Relaxed crystal structures

Np2Pd2In (P4/mbm), relaxed in r2SCAN:
{"group": "P4/mbm", "cell": {"a": 7.736, "c": 3.86}, "sites": [["Np", "4g", 0.1761, 0.6761, 0], ["Pd", "4h", 0.3722, 0.8722, 0.5], ["In", "2b", 0, 0, 0.5]]}

Sc2Rh2In (P4/mbm), relaxed in r2SCAN:
{"group": "P4/mbm", "cell": {"a": 7.454, "c": 3.269}, "sites": [["Sc", "4g", 0.1586, 0.6586, 0], ["Rh", "4h", 0.3595, 0.8595, 0.5], ["In", "2b", 0, 0, 0.5]]}

Ti2Rh2In (P4/mbm), relaxed in r2SCAN:
{"group": "P4/mbm", "cell": {"a": 7.388, "c": 2.98}, "sites": [["Ti", "4g", 0.1616, 0.6616, 0], ["Rh", "4h", 0.3667, 0.8667, 0.5], ["In", "2b", 0, 0, 0.5]]}

Ti2Ir2In (P4/mbm), relaxed in r2SCAN:
{"group": "P4/mbm", "cell": {"a": 7.479, "c": 2.957}, "sites": [["Ti", "4g", 0.1589, 0.6589, 0], ["Ir", "4h", 0.3658, 0.8658, 0.5], ["In", "2b", 0, 0, 0.5]]}

Sc2Ir2In (P4/mbm), relaxed in r2SCAN:
{"group": "P4/mbm", "cell": {"a": 7.613, "c": 3.166}, "sites": [["Sc", "4g", 0.1552, 0.6552, 0], ["Ir", "4h", 0.3585, 0.8585, 0.5], ["In", "2b", 0, 0, 0.5]]}

Sc2Pd2In (Cmmm), relaxed in r2SCAN:
{"group": "Cmmm", "cell": {"a": 3.976, "b": 14.627, "c": 3.365}, "sites": [["Sc", "4j", 0, 0.366, 0.5], ["Pd", "4i", 0, 0.1877, 0], ["In", "2a", 0, 0, 0]]}

Sc2Pd2In (Immm), relaxed in r2SCAN:
{"group": "Immm", "cell": {"a": 4.526, "b": 5.647, "c": 7.562}, "sites": [["Sc", "4j", 0.5, 0, 0.2976], ["Pd", "4h", 0, 0.2293, 0.5], ["In", "2a", 0, 0, 0]]}
